Relaxed surfaces of AsTi (P63/mmc)

Miller indices refer to the conventional cell with roughly a = 3.6 Å, c = 12.0 Å. A slab's termination, or an adsorbate's site, needn't be the most stable one. Unless it was free, the lattice is the bulk crystal's, which may come from another functional.

A (10-10) slab (16 As and 16 Ti atoms), relaxed in PBEsol:
32
Lattice="3.6004 0 0 0 11.9511 0 0 0 28.2114" pbc="T T F"
As 1.8 8.963 7.517
Ti 0 7.477 8.601
Ti 0 10.449 8.601
As 1.8 0.135 9.271
As 1.8 5.84 9.271
Ti 0 1.292 10.579
Ti 0 4.683 10.579
As 0 8.963 10.595
As 1.8 2.988 11.419
Ti 1.8 7.326 11.485
Ti 1.8 10.6 11.485
As 0 6.011 12.602
As 0 11.915 12.602
Ti 1.8 1.433 13.542
Ti 1.8 4.543 13.542
As 1.8 8.963 13.574
As 0 2.988 14.637
Ti 0 7.408 14.669
Ti 0 10.519 14.669
As 1.8 0.036 15.609
As 1.8 5.94 15.609
Ti 0 1.351 16.726
Ti 0 4.625 16.726
As 0 8.963 16.793
As 1.8 2.988 17.616
Ti 1.8 7.268 17.633
Ti 1.8 10.659 17.633
As 0 6.111 18.941
As 0 11.816 18.941
Ti 1.8 1.502 19.61
Ti 1.8 4.474 19.61
As 0 2.988 20.694

A (20-21) slab (28 As and 28 Ti atoms), relaxed in PBEsol with the first 24 atoms held:
56
Lattice="3.6004 0 0 1.8002 24.1046 0 0 0 27.6347" pbc="T T F"
Ti 1.8 18.491 11.577
Ti 1.8 3.597 11.73
As 3.6 11.044 11.653
Ti 1.8 21.642 11.988
As 1.8 7.947 12.298
As 3.6 16.969 12.426
As 3.6 1.887 12.555
Ti 1.8 12.297 12.865
Ti 3.6 6.237 13.123
As 3.6 22.895 13.199
Ti 1.8 15.447 13.276
Ti 3.6 9.388 13.534
As 1.8 19.798 13.843
As 1.8 4.715 13.972
As 3.6 13.738 14.101
Ti 3.6 0.043 14.411
As 1.8 10.641 14.745
Ti 3.6 18.088 14.669
Ti 3.6 3.193 14.822
Ti 3.6 21.238 15.08
As 3.6 7.544 15.389
As 1.8 16.566 15.518
As 1.8 1.484 15.647
Ti 3.6 11.894 15.957
As 1.8 20.596 7.802
Ti 3.6 10.27 8.051
As 1.8 11.867 8.347
Ti 3.6 18.981 8.689
Ti 3.6 21.921 9.081
As 3.6 8.133 9.155
As 1.8 17.275 9.164
Ti 3.6 12.678 9.886
As 1.8 23.447 9.982
Ti 1.8 9.804 10.241
Ti 1.8 6.62 10.269
Ti 3.6 15.914 10.266
As 3.6 4.95 10.673
As 3.6 20.187 10.861
As 1.8 14.176 10.991
Ti 1.8 0.381 11.397
Ti 1.8 5.785 16.11
Ti 3.6 15.082 16.38
As 1.8 22.359 16.451
Ti 1.8 9.062 16.551
As 3.6 19.408 16.909
As 1.8 13.367 17.079
As 3.6 4.417 17.234
Ti 3.6 23.871 17.394
Ti 1.8 17.706 17.637
Ti 1.8 2.721 17.776
As 3.6 10.097 17.972
As 3.6 1.099 18.669
As 3.6 16.311 18.763
Ti 1.8 11.635 18.858
Ti 1.8 14.591 19.243
As 3.6 12.978 20.125

A (10-11) slab (16 As and 16 Ti atoms), relaxed in PBEsol with the first 13 atoms held:
32
Lattice="3.6004 0 0 1.8002 12.3511 0 0 0 27.8756" pbc="T T F"
As 3.6 9.99 11.726
As 1.8 6.836 11.977
Ti 3.6 5.037 12.582
Ti 1.8 11.081 13.085
As 1.8 3.421 13.234
Ti 3.6 8.111 13.384
Ti 3.6 1.804 13.887
As 1.8 0.005 14.492
As 1.8 9.203 14.743
As 3.6 6.049 14.994
Ti 1.8 4.25 15.599
Ti 3.6 10.294 16.102
As 3.6 2.633 16.251
Ti 3.6 9.651 8.06
As 1.8 11.201 8.552
As 3.6 7.393 8.886
Ti 1.8 5.75 9.804
As 3.6 4.042 10.031
Ti 1.8 8.917 10.178
Ti 3.6 11.826 10.175
Ti 1.8 2.597 10.978
As 3.6 0.803 11.471
Ti 1.8 7.344 16.413
Ti 1.8 1.054 16.918
As 1.8 11.624 17.4
As 3.6 8.274 17.903
As 1.8 5.283 17.985
Ti 3.6 3.505 18.493
Ti 1.8 9.7 18.959
As 1.8 1.979 19.436
Ti 3.6 0.215 19.705
As 3.6 10.858 20.384

A (10-12) slab (16 As and 16 Ti atoms), relaxed in PBEsol:
32
Lattice="3.6004 0 0 0 13.4802 0 0 0 26.1304" pbc="T T F"
Ti 0 8.114 7.94
As 0 5.744 8.324
As 0 2.261 8.735
As 1.8 9.52 8.776
Ti 1.8 3.979 8.965
Ti 1.8 0.619 9.385
As 0 12.261 9.373
Ti 1.8 7.006 9.876
Ti 0 9.872 10.486
As 1.8 4.642 11.326
Ti 0 2.749 11.38
As 0 7.569 11.592
As 1.8 1.017 11.78
Ti 0 12.723 11.856
As 1.8 10.855 12.118
Ti 0 5.475 13.067
Ti 1.8 8.504 13.064
As 0 3.124 14.012
Ti 1.8 1.255 14.274
As 0 12.961 14.351
As 1.8 6.409 14.539
As 0 9.337 14.805
Ti 1.8 11.23 14.751
Ti 1.8 4.107 15.644
Ti 0 6.972 16.254
Ti 0 13.36 16.745
As 1.8 1.718 16.758
Ti 0 9.999 17.165
As 0 4.458 17.354
As 1.8 11.717 17.395
As 1.8 8.235 17.807
Ti 1.8 5.865 18.19
